Relaxed structures from a DFT study of H2 adsorbed on Ir(111)

They can include metastable forms and reference structures, such as a clean host or a free molecule. Learned potentials proposed many of the starting structures, and made any amorphous part.

A slab (H2Ir96), relaxed in rev-vdW-DF2 with the first 64 atoms held:
98
Lattice="10.9144 0 0 -5.4572 9.4522 0 0 0 27.5" pbc="T T F"
Ir 1.364 0.788 6
Ir 4.093 0.788 6
Ir 6.822 0.788 6
Ir 9.55 0.788 6
Ir 0 3.151 6
Ir 2.729 3.151 6
Ir 5.457 3.151 6
Ir 8.186 3.151 6
Ir -1.364 5.514 6
Ir 1.364 5.514 6
Ir 4.093 5.514 6
Ir 6.822 5.514 6
Ir -2.729 7.877 6
Ir 0 7.877 6
Ir 2.729 7.877 6
Ir 5.457 7.877 6
Ir 0 0 8.228
Ir 2.729 0 8.228
Ir 5.457 0 8.228
Ir 8.186 0 8.228
Ir -1.364 2.363 8.228
Ir 1.364 2.363 8.228
Ir 4.093 2.363 8.228
Ir 6.822 2.363 8.228
Ir -2.729 4.726 8.228
Ir 0 4.726 8.228
Ir 2.729 4.726 8.228
Ir 5.457 4.726 8.228
Ir -4.093 7.089 8.228
Ir -1.364 7.089 8.228
Ir 1.364 7.089 8.228
Ir 4.093 7.089 8.228
Ir 0 1.575 10.456
Ir 2.729 1.575 10.456
Ir 5.457 1.575 10.456
Ir 8.186 1.575 10.456
Ir -1.364 3.938 10.456
Ir 1.364 3.938 10.456
Ir 4.093 3.938 10.456
Ir 6.822 3.938 10.456
Ir -2.729 6.301 10.456
Ir 0 6.301 10.456
Ir 2.729 6.301 10.456
Ir 5.457 6.301 10.456
Ir -4.093 8.665 10.456
Ir -1.364 8.665 10.456
Ir 1.364 8.665 10.456
Ir 4.093 8.665 10.456
Ir 1.364 0.788 12.684
Ir 4.093 0.788 12.684
Ir 6.822 0.788 12.684
Ir 9.55 0.788 12.684
Ir 0 3.151 12.684
Ir 2.729 3.151 12.684
Ir 5.457 3.151 12.684
Ir 8.186 3.151 12.684
Ir -1.364 5.514 12.684
Ir 1.364 5.514 12.684
Ir 4.093 5.514 12.684
Ir 6.822 5.514 12.684
Ir -2.729 7.877 12.684
Ir 0 7.877 12.684
Ir 2.729 7.877 12.684
Ir 5.457 7.877 12.684
Ir -1.36 2.361 14.903
Ir 1.368 2.361 14.903
Ir 4.097 2.361 14.903
Ir 6.825 2.361 14.903
Ir -2.725 4.724 14.903
Ir 0.004 4.724 14.903
Ir 2.732 4.724 14.903
Ir 5.461 4.724 14.903
Ir -4.089 7.087 14.903
Ir -1.36 7.087 14.903
Ir 1.368 7.087 14.903
Ir 4.097 7.087 14.903
Ir 0.004 9.45 14.903
Ir 2.732 9.45 14.903
Ir -5.453 9.45 14.903
Ir -2.725 9.45 14.903
Ir 0.012 1.568 17.085
Ir 2.741 1.568 17.085
Ir 5.47 1.568 17.085
Ir 8.198 1.568 17.085
Ir -1.352 3.931 17.085
Ir 1.377 3.931 17.085
Ir 4.105 3.931 17.085
Ir 6.834 3.931 17.085
Ir -2.716 6.294 17.085
Ir 0.012 6.294 17.085
Ir 2.741 6.294 17.085
Ir 5.47 6.294 17.085
Ir -4.08 8.657 17.085
Ir -1.352 8.657 17.085
Ir 1.377 8.657 17.085
Ir 4.106 8.657 17.084
H 1.677 8.682 20.262
H 1.595 8.663 21.011

A slab (H2Ir96), relaxed in rev-vdW-DF2 with the first 64 atoms held:
98
Lattice="10.9144 0 0 -5.4572 9.4522 0 0 0 27.5" pbc="T T F"
Ir 1.364 0.788 6
Ir 4.093 0.788 6
Ir 6.822 0.788 6
Ir 9.55 0.788 6
Ir 0 3.151 6
Ir 2.729 3.151 6
Ir 5.457 3.151 6
Ir 8.186 3.151 6
Ir -1.364 5.514 6
Ir 1.364 5.514 6
Ir 4.093 5.514 6
Ir 6.822 5.514 6
Ir -2.729 7.877 6
Ir 0 7.877 6
Ir 2.729 7.877 6
Ir 5.457 7.877 6
Ir 0 0 8.228
Ir 2.729 0 8.228
Ir 5.457 0 8.228
Ir 8.186 0 8.228
Ir -1.364 2.363 8.228
Ir 1.364 2.363 8.228
Ir 4.093 2.363 8.228
Ir 6.822 2.363 8.228
Ir -2.729 4.726 8.228
Ir 0 4.726 8.228
Ir 2.729 4.726 8.228
Ir 5.457 4.726 8.228
Ir -4.093 7.089 8.228
Ir -1.364 7.089 8.228
Ir 1.364 7.089 8.228
Ir 4.093 7.089 8.228
Ir 0 1.575 10.456
Ir 2.729 1.575 10.456
Ir 5.457 1.575 10.456
Ir 8.186 1.575 10.456
Ir -1.364 3.938 10.456
Ir 1.364 3.938 10.456
Ir 4.093 3.938 10.456
Ir 6.822 3.938 10.456
Ir -2.729 6.301 10.456
Ir 0 6.301 10.456
Ir 2.729 6.301 10.456
Ir 5.457 6.301 10.456
Ir -4.093 8.665 10.456
Ir -1.364 8.665 10.456
Ir 1.364 8.665 10.456
Ir 4.093 8.665 10.456
Ir 1.364 0.788 12.684
Ir 4.093 0.788 12.684
Ir 6.822 0.788 12.684
Ir 9.55 0.788 12.684
Ir 0 3.151 12.684
Ir 2.729 3.151 12.684
Ir 5.457 3.151 12.684
Ir 8.186 3.151 12.684
Ir -1.364 5.514 12.684
Ir 1.364 5.514 12.684
Ir 4.093 5.514 12.684
Ir 6.822 5.514 12.684
Ir -2.729 7.877 12.684
Ir 0 7.877 12.684
Ir 2.729 7.877 12.684
Ir 5.457 7.877 12.684
Ir -1.36 2.361 14.903
Ir 1.368 2.361 14.903
Ir 4.097 2.361 14.903
Ir 6.825 2.361 14.903
Ir -2.724 4.724 14.903
Ir 0.004 4.724 14.903
Ir 2.733 4.724 14.903
Ir 5.461 4.724 14.903
Ir -4.089 7.087 14.903
Ir -1.36 7.087 14.902
Ir 1.368 7.087 14.903
Ir 4.097 7.087 14.903
Ir -5.453 9.45 14.903
Ir -2.725 9.45 14.903
Ir 0.004 9.45 14.903
Ir 2.733 9.45 14.903
Ir 0.013 1.568 17.085
Ir 2.741 1.568 17.085
Ir 5.47 1.568 17.085
Ir 8.199 1.568 17.085
Ir -1.352 3.931 17.084
Ir 1.377 3.931 17.084
Ir 4.106 3.931 17.085
Ir 6.834 3.931 17.085
Ir -2.716 6.294 17.084
Ir 0.013 6.294 17.085
Ir 2.742 6.294 17.084
Ir 5.47 6.294 17.085
Ir -4.08 8.657 17.085
Ir -1.352 8.657 17.085
Ir 1.377 8.657 17.084
Ir 4.106 8.657 17.085
H 0.213 6.016 20.245
H 0.152 6.095 20.991

A slab (H2Ir96), relaxed in rev-vdW-DF2 with the first 64 atoms held:
98
Lattice="10.9144 0 0 -5.4572 9.4522 0 0 0 27.5" pbc="T T F"
Ir 1.364 0.788 6
Ir 4.093 0.788 6
Ir 6.822 0.788 6
Ir 9.55 0.788 6
Ir 0 3.151 6
Ir 2.729 3.151 6
Ir 5.457 3.151 6
Ir 8.186 3.151 6
Ir -1.364 5.514 6
Ir 1.364 5.514 6
Ir 4.093 5.514 6
Ir 6.822 5.514 6
Ir -2.729 7.877 6
Ir 0 7.877 6
Ir 2.729 7.877 6
Ir 5.457 7.877 6
Ir 0 0 8.228
Ir 2.729 0 8.228
Ir 5.457 0 8.228
Ir 8.186 0 8.228
Ir -1.364 2.363 8.228
Ir 1.364 2.363 8.228
Ir 4.093 2.363 8.228
Ir 6.822 2.363 8.228
Ir -2.729 4.726 8.228
Ir 0 4.726 8.228
Ir 2.729 4.726 8.228
Ir 5.457 4.726 8.228
Ir -4.093 7.089 8.228
Ir -1.364 7.089 8.228
Ir 1.364 7.089 8.228
Ir 4.093 7.089 8.228
Ir 0 1.575 10.456
Ir 2.729 1.575 10.456
Ir 5.457 1.575 10.456
Ir 8.186 1.575 10.456
Ir -1.364 3.938 10.456
Ir 1.364 3.938 10.456
Ir 4.093 3.938 10.456
Ir 6.822 3.938 10.456
Ir -2.729 6.301 10.456
Ir 0 6.301 10.456
Ir 2.729 6.301 10.456
Ir 5.457 6.301 10.456
Ir -4.093 8.665 10.456
Ir -1.364 8.665 10.456
Ir 1.364 8.665 10.456
Ir 4.093 8.665 10.456
Ir 1.364 0.788 12.684
Ir 4.093 0.788 12.684
Ir 6.822 0.788 12.684
Ir 9.55 0.788 12.684
Ir 0 3.151 12.684
Ir 2.729 3.151 12.684
Ir 5.457 3.151 12.684
Ir 8.186 3.151 12.684
Ir -1.364 5.514 12.684
Ir 1.364 5.514 12.684
Ir 4.093 5.514 12.684
Ir 6.822 5.514 12.684
Ir -2.729 7.877 12.684
Ir 0 7.877 12.684
Ir 2.729 7.877 12.684
Ir 5.457 7.877 12.684
Ir -1.36 2.361 14.903
Ir 1.368 2.361 14.903
Ir 4.097 2.361 14.903
Ir 6.825 2.361 14.903
Ir -2.725 4.724 14.903
Ir 0.004 4.724 14.903
Ir 2.733 4.724 14.903
Ir 5.461 4.724 14.903
Ir -4.089 7.087 14.903
Ir -1.36 7.087 14.903
Ir 1.368 7.087 14.903
Ir 4.097 7.087 14.903
Ir -5.453 9.45 14.903
Ir -2.725 9.45 14.903
Ir 0.004 9.45 14.903
Ir 2.732 9.45 14.903
Ir 0.013 1.568 17.085
Ir 2.741 1.568 17.085
Ir 5.47 1.568 17.085
Ir 8.198 1.568 17.085
Ir -1.352 3.931 17.085
Ir 1.377 3.931 17.085
Ir 4.106 3.931 17.085
Ir 6.834 3.931 17.085
Ir -2.716 6.294 17.085
Ir 0.013 6.294 17.085
Ir 2.741 6.294 17.085
Ir 5.47 6.294 17.084
Ir -4.08 8.658 17.084
Ir -1.352 8.658 17.085
Ir 1.377 8.657 17.085
Ir 4.106 8.657 17.085
H -2.643 6.512 20.224
H -2.708 6.411 20.967

A slab (H2Ir96), relaxed in rev-vdW-DF2 with the first 64 atoms held:
98
Lattice="10.9144 0 0 -5.4572 9.4522 0 0 0 27.5" pbc="T T F"
Ir 1.364 0.788 6
Ir 4.093 0.788 6
Ir 6.822 0.788 6
Ir 9.55 0.788 6
Ir 0 3.151 6
Ir 2.729 3.151 6
Ir 5.457 3.151 6
Ir 8.186 3.151 6
Ir -1.364 5.514 6
Ir 1.364 5.514 6
Ir 4.093 5.514 6
Ir 6.822 5.514 6
Ir -2.729 7.877 6
Ir 0 7.877 6
Ir 2.729 7.877 6
Ir 5.457 7.877 6
Ir 0 0 8.228
Ir 2.729 0 8.228
Ir 5.457 0 8.228
Ir 8.186 0 8.228
Ir -1.364 2.363 8.228
Ir 1.364 2.363 8.228
Ir 4.093 2.363 8.228
Ir 6.822 2.363 8.228
Ir -2.729 4.726 8.228
Ir 0 4.726 8.228
Ir 2.729 4.726 8.228
Ir 5.457 4.726 8.228
Ir -4.093 7.089 8.228
Ir -1.364 7.089 8.228
Ir 1.364 7.089 8.228
Ir 4.093 7.089 8.228
Ir 0 1.575 10.456
Ir 2.729 1.575 10.456
Ir 5.457 1.575 10.456
Ir 8.186 1.575 10.456
Ir -1.364 3.938 10.456
Ir 1.364 3.938 10.456
Ir 4.093 3.938 10.456
Ir 6.822 3.938 10.456
Ir -2.729 6.301 10.456
Ir 0 6.301 10.456
Ir 2.729 6.301 10.456
Ir 5.457 6.301 10.456
Ir -4.093 8.665 10.456
Ir -1.364 8.665 10.456
Ir 1.364 8.665 10.456
Ir 4.093 8.665 10.456
Ir 1.364 0.788 12.684
Ir 4.093 0.788 12.684
Ir 6.822 0.788 12.684
Ir 9.55 0.788 12.684
Ir 0 3.151 12.684
Ir 2.729 3.151 12.684
Ir 5.457 3.151 12.684
Ir 8.186 3.151 12.684
Ir -1.364 5.514 12.684
Ir 1.364 5.514 12.684
Ir 4.093 5.514 12.684
Ir 6.822 5.514 12.684
Ir -2.729 7.877 12.684
Ir 0 7.877 12.684
Ir 2.729 7.877 12.684
Ir 5.457 7.877 12.684
Ir -1.36 2.361 14.903
Ir 1.368 2.361 14.903
Ir 4.097 2.361 14.903
Ir 6.826 2.361 14.903
Ir -2.725 4.724 14.903
Ir 0.004 4.724 14.903
Ir 2.733 4.724 14.903
Ir 5.461 4.724 14.903
Ir -4.089 7.087 14.903
Ir -1.36 7.087 14.903
Ir 1.368 7.087 14.903
Ir 4.097 7.087 14.903
Ir -5.453 9.45 14.903
Ir -2.725 9.45 14.903
Ir 0.004 9.45 14.903
Ir 2.733 9.45 14.903
Ir 0.013 1.568 17.085
Ir 2.741 1.568 17.085
Ir 5.47 1.568 17.085
Ir 8.199 1.568 17.085
Ir -1.351 3.931 17.085
Ir 1.377 3.931 17.085
Ir 4.106 3.931 17.085
Ir 6.834 3.931 17.085
Ir -2.716 6.294 17.085
Ir 0.013 6.294 17.085
Ir 2.741 6.294 17.085
Ir 5.47 6.294 17.085
Ir -4.08 8.657 17.085
Ir -1.351 8.657 17.085
Ir 1.377 8.657 17.085
Ir 4.106 8.657 17.085
H 2.805 1.56 20.242
H 2.765 1.556 20.993

A slab (H2Ir96), relaxed in rev-vdW-DF2 with the first 64 atoms held:
98
Lattice="10.9144 0 0 -5.4572 9.4522 0 0 0 27.5" pbc="T T F"
Ir 1.364 0.788 6
Ir 4.093 0.788 6
Ir 6.822 0.788 6
Ir 9.55 0.788 6
Ir 0 3.151 6
Ir 2.729 3.151 6
Ir 5.457 3.151 6
Ir 8.186 3.151 6
Ir -1.364 5.514 6
Ir 1.364 5.514 6
Ir 4.093 5.514 6
Ir 6.822 5.514 6
Ir -2.729 7.877 6
Ir 0 7.877 6
Ir 2.729 7.877 6
Ir 5.457 7.877 6
Ir 0 0 8.228
Ir 2.729 0 8.228
Ir 5.457 0 8.228
Ir 8.186 0 8.228
Ir -1.364 2.363 8.228
Ir 1.364 2.363 8.228
Ir 4.093 2.363 8.228
Ir 6.822 2.363 8.228
Ir -2.729 4.726 8.228
Ir 0 4.726 8.228
Ir 2.729 4.726 8.228
Ir 5.457 4.726 8.228
Ir -4.093 7.089 8.228
Ir -1.364 7.089 8.228
Ir 1.364 7.089 8.228
Ir 4.093 7.089 8.228
Ir 0 1.575 10.456
Ir 2.729 1.575 10.456
Ir 5.457 1.575 10.456
Ir 8.186 1.575 10.456
Ir -1.364 3.938 10.456
Ir 1.364 3.938 10.456
Ir 4.093 3.938 10.456
Ir 6.822 3.938 10.456
Ir -2.729 6.301 10.456
Ir 0 6.301 10.456
Ir 2.729 6.301 10.456
Ir 5.457 6.301 10.456
Ir -4.093 8.665 10.456
Ir -1.364 8.665 10.456
Ir 1.364 8.665 10.456
Ir 4.093 8.665 10.456
Ir 1.364 0.788 12.684
Ir 4.093 0.788 12.684
Ir 6.822 0.788 12.684
Ir 9.55 0.788 12.684
Ir 0 3.151 12.684
Ir 2.729 3.151 12.684
Ir 5.457 3.151 12.684
Ir 8.186 3.151 12.684
Ir -1.364 5.514 12.684
Ir 1.364 5.514 12.684
Ir 4.093 5.514 12.684
Ir 6.822 5.514 12.684
Ir -2.729 7.877 12.684
Ir 0 7.877 12.684
Ir 2.729 7.877 12.684
Ir 5.457 7.877 12.684
Ir -1.36 2.361 14.903
Ir 1.368 2.361 14.903
Ir 4.097 2.361 14.903
Ir 6.825 2.361 14.903
Ir -2.725 4.724 14.903
Ir 0.004 4.724 14.903
Ir 2.733 4.724 14.903
Ir 5.461 4.724 14.903
Ir -4.089 7.087 14.903
Ir -1.36 7.087 14.903
Ir 1.368 7.087 14.903
Ir 4.097 7.087 14.903
Ir -5.453 9.45 14.903
Ir -2.725 9.45 14.903
Ir 0.004 9.45 14.903
Ir 2.732 9.45 14.903
Ir 0.013 1.568 17.085
Ir 2.741 1.568 17.085
Ir 5.47 1.568 17.085
Ir 8.198 1.568 17.085
Ir -1.352 3.931 17.085
Ir 1.377 3.931 17.085
Ir 4.106 3.931 17.085
Ir 6.834 3.931 17.085
Ir -2.716 6.294 17.085
Ir 0.013 6.294 17.085
Ir 2.741 6.294 17.085
Ir 5.47 6.294 17.085
Ir -4.08 8.657 17.085
Ir -1.352 8.657 17.085
Ir 1.377 8.657 17.085
Ir 4.106 8.657 17.085
H 4.162 8.617 20.267
H 4.074 8.652 21.014
